Relaxed structures from a DFT study of a Si dangling bond (backed by two N and one O) near the interface of Si2N2O on Si(001)

They can include metastable forms and reference structures, such as a clean host or a free molecule. Learned potentials proposed many of the starting structures, and made any amorphous part.

A reaction's end (H10N50O26Si161), relaxed in r2SCAN:
247
Lattice="11.5491 0 0 0 11.5491 0 -0.0578 0.2343 28.0609" pbc="T T T"
O 7.307 7.475 0.085
N 11.348 0.223 0.173
N 3.521 3.279 0.394
Si 9.5 3.918 0.73
Si 6.546 11.471 0.656
Si 1.413 0.276 0.882
Si 5.847 7.618 0.859
Si 1.299 7.655 0.906
Si 9.716 0.086 0.987
Si 5.113 3.679 0.952
Si 10.432 7.778 1.007
Si 2.083 3.973 1.157
Si 1.89 9.731 2.002
Si 5.829 1.784 2.11
Si 9.6 5.852 2.108
Si 5.948 9.632 2.083
Si 9.543 2.051 2.244
Si 5.571 5.7 2.196
Si 9.748 9.661 2.253
Si 1.692 2.03 2.408
Si 1.899 5.922 2.396
Si 3.884 9.729 3.363
Si 3.82 1.89 3.489
Si 7.623 5.797 3.46
Si 7.64 1.969 3.588
Si 11.454 5.74 3.622
Si 7.772 9.606 3.56
Si 0.095 9.712 3.602
Si 11.374 2.007 3.735
Si 3.815 5.907 3.702
Si 3.832 3.857 4.873
Si 7.665 3.915 4.899
Si 7.675 7.694 4.912
Si 11.529 7.742 4.92
Si 3.861 7.88 4.915
Si 3.824 11.565 4.879
Si 7.699 11.563 4.909
Si 11.514 0.041 5.004
Si 11.472 3.908 5.055
Si 1.924 0.054 6.293
Si 1.926 3.876 6.273
Si 5.74 3.917 6.254
Si 9.536 3.91 6.339
Si 9.598 7.735 6.296
Si 1.921 7.772 6.274
Si 5.763 7.79 6.301
Si 5.754 11.591 6.251
Si 9.58 11.572 6.33
Si 5.756 1.99 7.609
Si 1.938 5.812 7.611
Si 5.734 5.827 7.636
Si 1.919 1.98 7.651
Si 9.576 1.972 7.666
Si 9.585 5.822 7.684
Si 1.897 9.685 7.657
Si 5.761 9.711 7.664
Si 9.575 9.66 7.686
Si 3.844 2.011 8.994
Si 7.653 1.991 9.013
Si 11.526 1.989 8.994
Si 0.009 5.791 8.979
Si 3.822 5.808 9.013
Si 7.649 5.822 9.025
Si 3.828 9.706 9.02
Si 11.528 9.682 9.021
Si 7.656 9.711 9.055
Si 0.004 7.713 10.32
Si 3.826 7.746 10.331
Si -0.019 0.086 10.364
Si 3.835 0.118 10.367
Si 7.658 0.109 10.41
Si -0.006 3.891 10.395
Si 3.817 3.896 10.415
Si 7.661 3.891 10.41
Si 7.644 7.754 10.357
Si 9.613 7.726 11.634
Si 9.614 0.104 11.728
Si 1.911 0.162 11.722
Si 5.721 7.721 11.708
Si 1.918 7.755 11.691
Si 5.726 0.125 11.774
Si 1.893 3.895 11.814
Si 5.734 3.877 11.791
Si 9.612 3.89 11.761
Si 9.626 9.654 12.946
Si 1.906 9.74 12.95
Si 5.696 9.674 12.985
Si 5.748 5.813 13.115
Si 1.922 5.871 13.113
Si 9.575 5.859 13.056
Si 9.659 1.981 13.18
Si 1.889 1.996 13.261
Si 5.721 2.01 13.256
Si 7.669 9.547 14.204
Si 3.773 9.703 14.334
Si 0.002 9.828 14.277
Si 11.492 5.998 14.386
Si 7.735 1.943 14.528
Si 3.852 5.806 14.508
Si 7.679 5.779 14.468
Si -0.03 2.044 14.694
Si 3.789 1.991 14.709
Si 7.662 11.373 15.594
Si 3.774 7.813 15.715
Si 7.598 7.755 15.729
Si -0.02 8.004 15.668
Si 0.005 4.2 15.848
Si 7.825 3.894 15.904
Si 3.797 11.447 15.907
Si 11.444 11.495 15.939
Si 3.808 4.012 16.086
Si 9.554 8.23 16.905
Si 5.846 10.703 16.895
Si 1.856 7.882 17.085
Si 5.649 8.19 17.053
Si 5.899 3.683 17.223
Si 9.371 11.126 17.164
Si 9.742 4.428 17.32
Si 1.802 4.666 17.326
Si 1.832 11.112 17.261
O 9.315 1.026 17.987
N 1.697 6.325 18.032
N 1.906 9.455 17.987
N 9.096 9.598 18.051
N 6.098 2.205 18.257
H 10.087 3.362 18.285
O 5.316 7.287 18.422
O 1.488 3.52 18.476
Si 9.769 6.591 18.458
N 1.939 0.672 18.6
N 6.305 4.712 18.62
Si 6.166 0.508 18.724
N 8.257 7.16 19.088
Si 1.731 2.221 19.404
Si 5.499 6.001 19.418
Si 8.869 1.477 19.468
Si 6.647 3.282 19.498
Si 8.29 8.856 19.477
N 11.022 7.059 19.632
N 4.866 11.239 19.614
Si 3.32 0.365 19.72
Si 1.121 6.577 19.688
Si 1.654 9.471 19.696
N 7.53 0.476 19.852
N 3.377 2.082 19.947
H 7.917 6.68 19.917
O 6.805 9.385 19.944
N 8.246 3.027 19.96
N 4.108 5.168 20
O 0.071 9.673 20.031
O 10.13 1.183 20.444
N 2.099 7.936 20.368
N 2.521 10.643 20.607
Si 4.12 3.443 20.655
Si 10.84 8.412 20.71
O 5.713 3.141 20.833
N 1.348 5.325 20.771
O 6.257 6.516 20.822
Si 5.507 10.033 20.756
N 0.812 2.499 20.914
N 9.221 8.797 20.937
Si 2.998 5.51 21.252
N 4.704 8.635 21.473
Si 7.546 0.334 21.568
Si 10.858 2.082 21.591
Si 8.434 3.269 21.677
O 10.043 3.507 21.782
Si 1.355 3.903 21.763
N 3.071 3.907 21.878
Si 3.037 8.186 21.874
N 6.076 11.158 21.977
H 7.687 4.437 22.124
Si 5.893 7.48 22.107
O 11.501 8.175 22.176
Si 2.445 10.832 22.285
N 8.753 10.978 22.342
N 8.047 1.77 22.48
N 3.029 6.617 22.538
Si 8.697 9.293 22.487
O 3.671 0.266 22.572
N 7.18 8.472 22.756
O 1.112 11.527 22.807
Si 5.169 0.436 23.124
N 2.562 9.337 23.066
N 10.753 1.447 23.224
Si 9.152 0.729 23.408
N 5.138 2.133 23.358
N 0.775 4.241 23.367
H 6.008 2.636 23.482
N 5.367 6.401 23.451
Si 11.08 8.003 23.733
H 6.877 8.675 23.708
Si 0.831 1.139 23.898
O 7.904 6.049 23.861
N 10.462 6.444 23.893
N 9.737 9.101 23.93
N 2.16 2.226 23.97
Si 3.769 6.002 23.994
Si 3.813 2.666 24.28
Si 11.243 5.031 24.317
N 3.467 4.361 24.464
Si 6.489 5.98 24.612
Si 1.833 3.796 24.74
Si 1.966 9.44 24.715
N 5.416 11.421 24.747
Si 9.165 5.92 24.816
N 0.884 8 24.771
H 0.805 10.27 24.918
H 5.86 10.53 24.926
O 2.786 11.278 24.929
N 8.517 11.572 24.907
N 9.818 4.324 25.001
H 3.777 11.179 24.966
O 6.516 4.49 25.252
Si 9.213 10.034 25.281
N 3.248 6.766 25.437
O 0.553 0.767 25.466
N 0.784 5.308 25.709
Si 1.527 6.839 25.805
O 6.411 7.145 25.757
H 2.515 11.539 25.823
N 4.145 2.077 25.949
Si 5.468 1.028 26.045
O 3.084 9.264 25.962
N 6.901 1.988 26.138
O 8.062 9.201 26.103
O 8.89 6.681 26.23
O 10.39 10.509 26.308
Si 8.273 0.985 26.378
N 9.795 1.751 26.354
N 1.663 3.156 26.391
Si 9.746 3.445 26.452
Si 10.976 0.493 26.555
Si 6.877 3.65 26.615
Si 7.679 7.712 26.595
Si 3.427 7.88 26.723
Si 2.981 2.394 27.166
Si 0.819 4.345 27.266
N 8.367 3.905 27.383
N 1.887 7.413 27.418
O 5.497 11.655 27.399
O 5.778 4.232 27.605
N 10.78 4.031 27.68
H 9.976 8.149 27.654
O 2.46 0.925 27.764
O 4.628 8.014 27.766
N 8.15 0.281 28.006

A reaction's end (H10N50O26Si161), relaxed in r2SCAN:
247
Lattice="11.5491 0 0 0 11.5491 0 -0.0578 0.2343 28.0609" pbc="T T T"
O 7.368 7.468 0.108
N 11.269 0.286 0.199
N 3.476 3.336 0.373
Si 9.476 3.929 0.712
Si 6.502 11.473 0.673
Si 1.338 0.361 0.897
Si 5.081 3.7 0.925
Si 5.904 7.613 0.873
Si 1.38 7.753 0.923
Si 9.652 0.114 1.005
Si 10.487 7.813 0.993
Si 2.045 4.033 1.14
Si 1.882 9.819 2.042
Si 5.791 1.806 2.101
Si 9.621 5.878 2.081
Si 5.945 9.633 2.099
Si 5.585 5.701 2.196
Si 9.491 2.082 2.254
Si 9.745 9.677 2.252
Si 1.654 2.1 2.416
Si 1.918 5.976 2.383
Si 3.883 9.758 3.379
Si 3.791 1.92 3.485
Si 7.644 5.813 3.452
Si 7.597 1.995 3.595
Si 11.465 5.778 3.606
Si 7.774 9.615 3.568
Si 0.079 9.751 3.62
Si 11.336 2.044 3.738
Si 3.826 5.927 3.698
Si 3.821 0.047 4.884
Si 3.826 3.88 4.873
Si 7.66 3.938 4.903
Si 7.673 7.704 4.915
Si 11.524 7.768 4.922
Si 3.857 7.898 4.917
Si 7.688 11.581 4.907
Si 11.5 0.079 5.012
Si 11.465 3.945 5.05
Si 1.918 0.072 6.293
Si 5.75 0.061 6.255
Si 1.919 3.893 6.271
Si 5.734 3.939 6.255
Si 9.533 3.932 6.34
Si 9.595 7.749 6.3
Si 1.917 7.785 6.274
Si 5.76 7.803 6.301
Si 9.568 11.595 6.334
Si 5.758 2.008 7.609
Si 1.934 5.825 7.612
Si 5.728 5.843 7.64
Si 1.919 1.995 7.652
Si 9.576 1.992 7.668
Si 9.581 5.838 7.69
Si 1.894 9.699 7.655
Si 5.757 9.724 7.664
Si 9.571 9.675 7.685
Si 3.845 2.02 8.993
Si 7.653 2.003 9.014
Si 11.527 1.997 8.996
Si 0.007 5.798 8.982
Si 3.817 5.816 9.016
Si 7.645 5.832 9.027
Si 3.826 9.713 9.02
Si 11.526 9.689 9.02
Si 7.653 9.719 9.055
Si 0.005 7.719 10.321
Si 3.825 7.753 10.333
Si -0.017 0.091 10.364
Si 3.838 0.124 10.367
Si 7.659 0.116 10.408
Si -0.005 3.896 10.397
Si 3.818 3.901 10.417
Si 7.661 3.899 10.411
Si 7.643 7.761 10.358
Si 9.614 7.724 11.633
Si 9.615 0.102 11.725
Si 1.915 0.16 11.723
Si 5.722 7.721 11.709
Si 1.919 7.755 11.694
Si 5.729 0.124 11.774
Si 1.896 3.894 11.814
Si 5.736 3.877 11.791
Si 9.612 3.889 11.759
Si 9.629 9.65 12.943
Si 1.912 9.738 12.953
Si 5.702 9.672 12.987
Si 5.753 5.809 13.115
Si 1.928 5.866 13.114
Si 9.577 5.854 13.053
Si 9.66 1.978 13.175
Si 1.895 1.993 13.262
Si 5.726 2.007 13.256
Si 7.676 9.539 14.206
Si 3.781 9.691 14.338
Si 0.004 9.819 14.274
Si 11.495 5.981 14.382
Si 7.741 1.936 14.528
Si 3.86 5.791 14.51
Si 7.684 5.772 14.469
Si -0.029 2.034 14.686
Si 3.797 1.982 14.709
Si 7.673 11.364 15.594
Si 7.608 7.745 15.734
Si 3.789 7.794 15.716
Si -0.018 7.986 15.655
Si 0.007 4.181 15.844
Si 7.833 3.886 15.904
Si 3.811 11.437 15.906
Si 11.445 11.488 15.932
Si 3.821 3.995 16.093
Si 9.568 8.214 16.909
Si 5.861 10.69 16.895
Si 1.858 7.852 17.061
Si 5.66 8.172 17.063
Si 5.917 3.666 17.234
Si 1.835 11.101 17.24
Si 9.381 11.116 17.169
Si 9.749 4.414 17.322
Si 1.804 4.631 17.321
N 1.909 9.433 17.948
O 9.311 1.003 18.007
N 1.687 6.293 18.016
N 9.118 9.585 18.052
N 6.119 2.192 18.266
H 10.089 3.341 18.28
O 5.331 7.26 18.431
O 1.493 3.498 18.487
Si 9.78 6.576 18.467
N 1.944 0.656 18.585
N 6.333 4.69 18.63
Si 6.188 0.495 18.725
N 8.272 7.151 19.094
Si 1.736 2.196 19.415
Si 5.516 5.97 19.423
Si 8.882 1.449 19.496
Si 6.673 3.261 19.515
Si 8.317 8.846 19.48
Si 1.668 9.438 19.649
N 4.888 11.218 19.597
Si 3.341 0.338 19.679
Si 1.12 6.543 19.672
N 11.028 7.042 19.65
N 7.525 0.472 19.879
N 3.39 2.047 19.939
H 7.926 6.671 19.919
O 6.833 9.382 19.926
N 8.274 3.01 19.979
N 4.117 5.129 19.988
O 0.094 9.649 20.004
N 2.116 7.897 20.317
O 10.149 1.137 20.454
N 2.56 10.594 20.546
Si 4.13 3.402 20.652
Si 10.864 8.408 20.72
Si 5.53 10.01 20.74
O 5.724 3.116 20.844
N 1.34 5.302 20.774
O 6.284 6.462 20.833
N 0.822 2.47 20.932
N 9.244 8.788 20.948
Si 3.001 5.46 21.23
N 4.744 8.582 21.416
Si 7.513 0.332 21.598
Si 10.884 2.003 21.623
Si 8.475 3.252 21.696
O 10.088 3.444 21.816
Si 1.338 3.888 21.775
Si 3.091 8.122 21.774
N 3.059 3.865 21.861
N 6.048 11.123 21.989
H 7.748 4.437 22.133
Si 5.919 7.447 22.101
O 0 8.233 22.191
Si 2.435 10.791 22.209
N 8.724 10.973 22.35
N 8.052 1.765 22.497
N 3.059 6.578 22.5
Si 8.694 9.294 22.487
O 3.634 0.208 22.605
N 7.177 8.475 22.744
O 1.057 11.456 22.668
N 2.617 9.273 22.946
Si 5.128 0.326 23.191
N 10.779 1.356 23.244
Si 9.152 0.713 23.423
N 5.183 2.033 23.387
H 6.068 2.519 23.437
N 0.81 4.264 23.435
N 5.382 6.392 23.464
H 6.782 8.826 23.617
Si 11.117 8.111 23.75
Si 0.884 0.95 23.936
O 7.95 6.077 23.861
N 10.554 6.528 23.927
N 9.738 9.14 23.935
N 2.217 2.091 23.959
Si 3.773 5.957 23.973
Si 3.88 2.597 24.292
N 3.496 4.299 24.42
Si 11.323 5.116 24.419
Si 1.889 3.64 24.638
Si 6.53 5.977 24.608
Si 2.289 9.341 24.599
Si 9.221 5.976 24.808
O 2.071 10.965 24.814
N 5.355 11.361 24.801
N 0.911 8.295 24.855
N 8.482 11.577 24.914
N 9.865 4.378 25
H 5.272 10.4 25.102
O 6.537 4.476 25.22
Si 9.191 10.059 25.291
N 3.195 6.772 25.388
O 0.465 0.934 25.521
H 2.354 11.287 25.68
O 6.442 7.12 25.776
O 3.482 9.253 25.75
N 0.616 5.594 25.89
Si 1.504 7.008 25.878
N 4.095 2.067 25.976
Si 5.384 0.971 26.071
O 8.075 9.208 26.129
N 6.814 1.966 26.165
O 8.933 6.715 26.228
N 1.638 3.305 26.325
O 10.4 10.554 26.277
Si 8.199 0.987 26.378
N 9.698 1.782 26.359
Si 9.718 3.475 26.435
Si 10.904 0.562 26.577
Si 6.843 3.641 26.602
Si 7.706 7.714 26.608
Si 3.568 7.887 26.658
H 0.882 10.027 26.949
Si 2.916 2.466 27.143
Si 0.771 4.459 27.247
H 1.543 10.169 27.254
N 8.334 3.941 27.361
N 2.017 7.622 27.413
O 5.416 11.632 27.449
O 5.734 4.249 27.569
H 10.036 8.195 27.639
N 10.763 3.998 27.682
O 4.734 7.987 27.731
O 2.347 1.03 27.757
N 8.098 0.281 28.014

A reaction's end (H10N50O26Si161), relaxed in r2SCAN:
247
Lattice="11.5491 0 0 0 11.5491 0 -0.0578 0.2343 28.0609" pbc="T T T"
O 7.397 7.469 0.112
H 3.577 9.775 0.109
N 11.295 0.266 0.177
N 3.495 3.341 0.354
Si 9.487 3.908 0.717
Si 6.532 11.48 0.67
Si 1.352 0.367 0.901
Si 5.1 3.691 0.918
Si 5.935 7.563 0.888
Si 1.405 7.796 0.881
Si 9.675 0.103 0.996
Si 10.506 7.808 0.975
Si 2.069 4.036 1.132
Si 5.808 1.801 2.104
Si 9.644 5.871 2.072
Si 5.948 9.62 2.073
Si 1.87 9.832 2.05
Si 5.626 5.671 2.222
Si 9.753 9.665 2.242
Si 9.508 2.067 2.258
Si 1.943 6.001 2.345
Si 1.665 2.11 2.417
Si 3.888 9.759 3.368
Si 3.802 1.919 3.484
Si 7.678 5.797 3.465
Si 7.612 1.987 3.598
Si 11.495 5.783 3.588
Si 7.774 9.605 3.552
Si 0.076 9.749 3.625
Si 11.35 2.048 3.743
Si 3.838 5.927 3.686
Si 3.828 0.044 4.88
Si 3.834 3.882 4.869
Si 7.682 3.927 4.912
Si 7.684 7.7 4.912
Si 11.531 7.765 4.918
Si 3.865 7.897 4.908
Si 7.693 11.57 4.902
Si 11.505 0.08 5.013
Si 11.48 3.955 5.044
Si 1.924 0.07 6.291
Si 5.755 0.059 6.253
Si 1.929 3.893 6.27
Si 5.744 3.939 6.251
Si 9.552 3.933 6.344
Si 9.603 7.747 6.299
Si 1.925 7.784 6.269
Si 5.767 7.802 6.295
Si 9.572 11.594 6.332
Si 1.924 1.994 7.65
Si 5.763 2.008 7.607
Si 1.939 5.826 7.61
Si 5.734 5.843 7.637
Si 9.584 1.991 7.668
Si 9.585 5.839 7.692
Si 1.9 9.698 7.653
Si 5.762 9.723 7.661
Si 9.577 9.675 7.684
Si -0.016 1.996 8.997
Si 3.849 2.021 8.992
Si 7.658 2.007 9.013
Si 0.011 5.8 8.981
Si 3.822 5.817 9.013
Si 7.648 5.834 9.028
Si -0.018 9.689 9.019
Si 3.83 9.714 9.018
Si 7.658 9.72 9.053
Si 0.006 7.721 10.321
Si 3.826 7.753 10.331
Si -0.014 0.09 10.364
Si 3.839 0.125 10.365
Si 7.662 0.118 10.406
Si -0.004 3.897 10.396
Si 3.819 3.903 10.415
Si 7.662 3.902 10.413
Si 7.644 7.764 10.359
Si 9.615 7.727 11.635
Si 9.616 0.105 11.726
Si 1.916 0.162 11.723
Si 5.721 7.723 11.708
Si 1.918 7.758 11.694
Si 5.73 0.126 11.772
Si 1.896 3.897 11.813
Si 5.736 3.88 11.793
Si 9.614 3.892 11.762
Si 9.627 9.654 12.946
Si 1.908 9.741 12.954
Si 5.697 9.674 12.986
Si 5.75 5.814 13.117
Si 1.924 5.871 13.114
Si 9.577 5.859 13.058
Si 9.659 1.98 13.177
Si 1.892 1.996 13.26
Si 5.723 2.009 13.256
Si 7.67 9.537 14.204
Si 3.775 9.697 14.339
Si 0.002 9.826 14.278
Si 11.495 5.991 14.389
Si 7.737 1.936 14.529
Si 3.853 5.801 14.509
Si 7.681 5.774 14.472
Si -0.03 2.039 14.691
Si 3.791 1.986 14.707
Si 7.661 11.362 15.591
Si 7.605 7.747 15.735
Si 3.783 7.804 15.721
Si -0.015 7.998 15.666
Si 0.003 4.189 15.848
Si 7.825 3.885 15.906
Si 3.798 11.443 15.908
Si 11.44 11.493 15.94
Si 3.808 4.003 16.084
Si 9.565 8.218 16.909
Si 5.847 10.69 16.892
Si 1.861 7.871 17.08
Si 5.656 8.176 17.064
Si 5.895 3.67 17.223
Si 9.367 11.115 17.165
Si 9.743 4.415 17.325
Si 1.801 4.647 17.325
Si 1.828 11.109 17.256
O 9.276 1.01 17.989
N 1.692 6.308 18.026
N 1.912 9.45 17.98
N 9.111 9.586 18.055
N 6.08 2.193 18.26
H 10.086 3.344 18.286
O 5.327 7.271 18.437
O 1.493 3.513 18.492
Si 9.778 6.578 18.466
N 1.929 0.663 18.601
N 6.306 4.694 18.62
Si 6.149 0.493 18.722
N 8.268 7.148 19.094
Si 1.73 2.209 19.414
Si 5.508 5.978 19.426
Si 8.842 1.462 19.473
Si 6.637 3.264 19.502
Si 8.311 8.842 19.481
N 11.026 7.048 19.646
N 4.852 11.204 19.603
Si 3.312 0.342 19.716
Si 1.12 6.562 19.678
Si 1.655 9.46 19.685
N 7.495 0.477 19.868
H 7.925 6.667 19.92
O 6.827 9.384 19.918
N 3.374 2.051 19.956
N 8.237 3.018 19.962
N 4.108 5.141 19.995
O 0.073 9.657 20.013
N 2.114 7.915 20.337
O 10.122 1.171 20.424
N 2.498 10.642 20.613
Si 4.114 3.413 20.656
Si 10.856 8.405 20.724
Si 5.519 9.997 20.736
O 5.707 3.123 20.842
N 1.332 5.322 20.783
O 6.285 6.459 20.837
N 0.805 2.492 20.935
N 9.235 8.776 20.953
Si 2.995 5.472 21.239
N 4.745 8.569 21.411
Si 7.494 0.325 21.583
Si 10.837 2.074 21.567
Si 8.425 3.265 21.678
O 10.038 3.5 21.775
Si 1.328 3.913 21.782
Si 3.096 8.12 21.799
N 3.042 3.873 21.858
N 6.033 11.112 21.981
H 7.684 4.434 22.129
Si 5.92 7.442 22.111
O 0.009 8.226 22.184
Si 2.423 10.775 22.293
N 8.717 10.971 22.333
N 8.036 1.764 22.477
N 3.06 6.573 22.522
Si 8.698 9.287 22.493
O 3.615 0.204 22.676
N 7.172 8.481 22.753
O 1.065 11.347 22.919
N 2.65 9.261 22.976
Si 5.133 0.301 23.207
N 10.747 1.419 23.183
Si 9.13 0.713 23.398
N 5.18 2.01 23.369
H 6.053 2.516 23.428
N 0.813 4.286 23.45
N 5.381 6.381 23.471
H 6.753 8.869 23.6
Si 11.162 8.109 23.754
Si 0.786 1.083 23.859
N 2.178 2.096 23.939
O 7.957 6.079 23.853
N 10.565 6.535 23.94
N 9.768 9.142 23.926
Si 3.778 5.915 23.985
Si 3.872 2.557 24.276
N 3.517 4.25 24.383
Si 11.328 5.13 24.45
Si 1.905 3.651 24.633
Si 6.539 5.974 24.608
Si 2.418 9.275 24.657
Si 9.226 5.978 24.805
N 0.982 8.246 24.831
N 5.409 11.339 24.806
N 8.518 11.57 24.899
N 9.867 4.376 25.001
H 5.195 10.398 25.119
O 6.556 4.472 25.213
Si 9.207 10.042 25.284
O 2.353 10.746 25.281
O 0.48 0.757 25.442
N 3.171 6.568 25.47
O 3.827 8.937 25.502
H 1.559 11.227 25.549
O 6.451 7.104 25.783
N 0.575 5.602 25.941
Si 1.514 6.985 25.897
N 4.103 2.058 25.955
Si 5.402 0.968 26.052
N 6.84 1.964 26.127
O 8.075 9.199 26.109
O 8.936 6.706 26.229
N 9.747 1.767 26.312
N 1.633 3.291 26.308
O 10.399 10.512 26.303
Si 8.226 0.989 26.358
Si 9.738 3.463 26.434
Si 10.91 0.516 26.565
Si 6.862 3.63 26.59
Si 7.714 7.709 26.607
Si 3.65 7.763 26.622
Si 2.929 2.461 27.128
Si 0.774 4.441 27.255
N 8.352 3.909 27.361
N 2.051 7.73 27.364
O 5.453 11.674 27.449
H 3.409 10.363 27.527
O 5.76 4.234 27.566
H 10.035 8.188 27.628
N 10.776 3.958 27.695
O 2.345 1.059 27.772
O 4.751 7.786 27.766
N 8.128 0.295 27.999

A reaction's end (H10N50O26Si161), relaxed in r2SCAN:
247
Lattice="11.5491 0 0 0 11.5491 0 -0.0578 0.2343 28.0609" pbc="T T T"
O 7.356 7.491 0.106
N 11.292 0.287 0.183
N 3.517 3.404 0.353
Si 9.496 3.906 0.719
Si 6.532 11.501 0.671
Si 1.385 0.254 0.845
Si 5.116 3.731 0.931
Si 5.895 7.645 0.874
Si 9.693 0.128 0.992
Si 1.383 7.718 0.976
Si 10.491 7.803 1.01
Si 2.067 4.002 1.157
Si 5.803 1.823 2.105
Si 9.624 5.866 2.082
Si 5.957 9.659 2.102
Si 1.889 9.786 2.104
Si 5.595 5.727 2.198
Si 9.763 9.687 2.25
Si 9.511 2.074 2.269
Si 1.66 2.03 2.381
Si 1.923 5.935 2.402
Si 3.901 9.751 3.404
Si 3.79 1.911 3.476
Si 7.65 5.818 3.455
Si 7.609 1.996 3.599
Si 11.462 5.771 3.617
Si 7.788 9.621 3.566
Si 11.365 2.041 3.736
Si 3.837 5.921 3.707
Si 0.076 9.741 3.651
Si 3.828 0.049 4.891
Si 3.832 3.868 4.871
Si 7.663 3.94 4.905
Si 7.681 7.709 4.916
Si 11.521 7.758 4.938
Si 3.867 7.89 4.93
Si 7.694 11.583 4.912
Si 11.504 0.083 5.022
Si 11.473 3.937 5.055
Si 1.923 0.072 6.298
Si 5.756 0.061 6.261
Si 1.927 3.892 6.273
Si 5.738 3.934 6.257
Si 9.537 3.931 6.341
Si 9.594 7.745 6.311
Si 1.92 7.782 6.28
Si 5.77 7.798 6.308
Si 9.571 11.598 6.34
Si 5.761 2.007 7.614
Si 1.937 5.823 7.616
Si 5.732 5.838 7.644
Si 1.921 1.996 7.655
Si 9.574 1.994 7.673
Si 9.579 5.834 7.696
Si 1.896 9.699 7.658
Si 5.76 9.723 7.667
Si 9.572 9.677 7.689
Si 3.846 2.021 8.996
Si 7.653 2.005 9.021
Si 11.527 1.999 8.997
Si 0.007 5.797 8.983
Si 3.819 5.816 9.018
Si 7.645 5.828 9.034
Si 3.827 9.713 9.022
Si 11.527 9.69 9.021
Si 7.654 9.72 9.058
Si 0.002 7.72 10.321
Si 3.823 7.753 10.334
Si -0.02 0.092 10.364
Si 3.835 0.125 10.367
Si 7.657 0.116 10.411
Si -0.007 3.897 10.399
Si 3.816 3.902 10.419
Si 7.658 3.899 10.419
Si 7.641 7.761 10.36
Si 9.611 7.725 11.634
Si 9.612 0.104 11.727
Si 1.911 0.163 11.722
Si 5.718 7.722 11.71
Si 1.914 7.757 11.693
Si 5.725 0.126 11.775
Si 1.892 3.896 11.815
Si 5.731 3.879 11.795
Si 9.61 3.891 11.763
Si 9.623 9.652 12.944
Si 1.904 9.741 12.951
Si 5.694 9.673 12.986
Si 5.746 5.813 13.117
Si 1.921 5.87 13.113
Si 9.573 5.857 13.056
Si 9.655 1.979 13.176
Si 1.888 1.995 13.26
Si 5.719 2.008 13.256
Si 7.667 9.538 14.202
Si 3.772 9.696 14.336
Si -0.002 9.824 14.274
Si 11.491 5.988 14.385
Si 7.733 1.937 14.526
Si 3.85 5.799 14.508
Si 7.678 5.774 14.47
Si 3.788 1.985 14.706
Si 11.514 2.038 14.687
Si 7.66 11.364 15.588
Si 7.599 7.747 15.732
Si 3.778 7.802 15.716
Si -0.022 7.994 15.658
Si -0.002 4.186 15.844
Si 7.822 3.886 15.902
Si 3.797 11.442 15.905
Si 11.435 11.493 15.933
Si 3.805 4.001 16.083
Si 9.559 8.219 16.903
Si 5.847 10.692 16.889
Si 1.852 7.865 17.069
Si 5.65 8.176 17.06
Si 5.896 3.671 17.22
Si 1.823 11.109 17.244
Si 9.366 11.119 17.16
Si 9.738 4.415 17.32
Si 1.796 4.641 17.318
O 9.284 1.012 17.99
N 1.684 6.3 18.017
N 1.901 9.447 17.963
N 9.107 9.589 18.047
N 6.086 2.196 18.256
H 10.083 3.347 18.283
O 5.318 7.27 18.432
O 1.488 3.51 18.489
Si 9.769 6.579 18.459
N 1.93 0.667 18.587
N 6.308 4.696 18.617
Si 6.16 0.498 18.715
N 8.261 7.153 19.088
Si 1.725 2.208 19.413
Si 5.502 5.976 19.419
Si 8.851 1.464 19.474
Si 6.642 3.266 19.499
Si 8.305 8.849 19.472
N 11.021 7.043 19.639
N 4.862 11.216 19.594
Si 3.319 0.345 19.689
Si 1.114 6.551 19.669
Si 1.656 9.452 19.666
N 7.501 0.481 19.866
H 7.916 6.674 19.915
O 6.823 9.389 19.923
N 3.371 2.051 19.954
N 8.242 3.021 19.961
N 4.106 5.135 19.989
O 0.081 9.652 20.022
N 2.111 7.905 20.315
O 10.126 1.171 20.429
N 2.523 10.628 20.577
Si 4.116 3.41 20.656
Si 10.849 8.399 20.717
Si 5.516 10.012 20.735
O 5.709 3.121 20.838
N 1.335 5.315 20.78
O 6.272 6.464 20.83
N 0.807 2.491 20.933
N 9.231 8.789 20.939
Si 2.996 5.467 21.235
N 4.738 8.584 21.414
Si 7.495 0.338 21.583
Si 10.842 2.069 21.579
Si 8.431 3.27 21.677
O 10.044 3.5 21.777
Si 1.334 3.905 21.783
Si 3.087 8.119 21.771
N 3.052 3.874 21.868
N 6.03 11.131 21.98
H 7.692 4.444 22.121
Si 5.915 7.449 22.101
O -0.021 8.193 22.183
Si 2.416 10.781 22.248
N 8.716 10.982 22.33
N 8.035 1.774 22.481
N 3.06 6.581 22.506
Si 8.687 9.298 22.477
N 7.174 8.473 22.742
O 3.61 11.724 22.699
O 1.066 11.434 22.799
N 2.591 9.25 22.934
Si 5.128 0.323 23.204
N 10.746 1.425 23.2
Si 9.133 0.721 23.404
N 5.166 2.034 23.366
H 6.05 2.524 23.412
N 0.807 4.271 23.443
N 5.381 6.394 23.469
H 6.804 8.786 23.642
Si 11.098 8.084 23.744
Si 0.805 1.081 23.869
O 7.947 6.066 23.873
N 10.534 6.509 23.948
N 9.733 9.133 23.912
N 2.202 2.117 23.952
Si 3.774 5.969 23.982
Si 3.879 2.606 24.291
N 3.498 4.312 24.427
Si 11.319 5.111 24.438
Si 6.524 5.965 24.616
Si 2.223 9.353 24.581
Si 1.894 3.667 24.657
Si 9.21 5.946 24.832
N 0.892 8.243 24.839
H 1.889 10.727 24.813
N 5.393 11.368 24.807
N 8.507 11.568 24.897
N 9.875 4.356 25.02
H 5.302 10.408 25.108
O 6.545 4.463 25.223
Si 9.193 10.039 25.277
O 0.549 0.717 25.424
N 3.197 6.768 25.416
O 3.477 9.272 25.7
O 6.426 7.104 25.787
N 0.641 5.567 25.902
Si 1.501 7 25.881
N 4.133 2.094 25.966
Si 5.419 0.984 26.065
N 6.864 1.957 26.141
O 8.058 9.19 26.094
O 8.913 6.69 26.249
N 9.798 1.73 26.308
N 1.642 3.271 26.331
O 10.389 10.484 26.292
Si 8.261 0.983 26.366
Si 9.767 3.422 26.444
Si 10.991 0.458 26.549
Si 6.88 3.623 26.599
Si 7.694 7.707 26.607
Si 3.569 7.924 26.639
H 2.405 10.711 26.842
Si 2.966 2.496 27.153
H 1.481 9.529 27.224
O 1.529 10.502 27.186
Si 0.792 4.432 27.268
N 8.375 3.878 27.361
N 1.986 7.72 27.398
O 5.44 11.654 27.449
O 5.799 4.249 27.585
H 10.062 8.173 27.647
N 10.789 3.97 27.699
O 4.718 8.028 27.731
O 2.457 1.107 27.849
N 8.133 0.301 28.007
